Relaxed structures from a DFT study of gaseous SbI2; name: antimony diiodide

They can include metastable forms and fragments. An ion may have rearranged or come apart. Learned potentials proposed many of the starting structures.

The neutral form of SbI2 (2 I and 1 Sb atoms, doublet), relaxed in ωB97X-D3(BJ):
3
pbc="F F F"
Sb -0.607 0.416 -0.884
I -0.843 0.841 1.722
I 1.449 -1.257 -0.838

The cation of SbI2 (2 I and 1 Sb atoms, charge +1, singlet), relaxed in ωB97X-D3(BJ):
3
pbc="F F F"
Sb -0.54 0.354 -0.868
I -0.923 0.894 1.613
I 1.463 -1.248 -0.744

The anion of SbI2 (2 I and 1 Sb atoms, charge -1, triplet), relaxed in ωB97X-D3(BJ):
3
pbc="F F F"
Sb 0.002 0.003 0.004
I -2.276 1.839 0.155
I 2.274 -1.843 -0.159
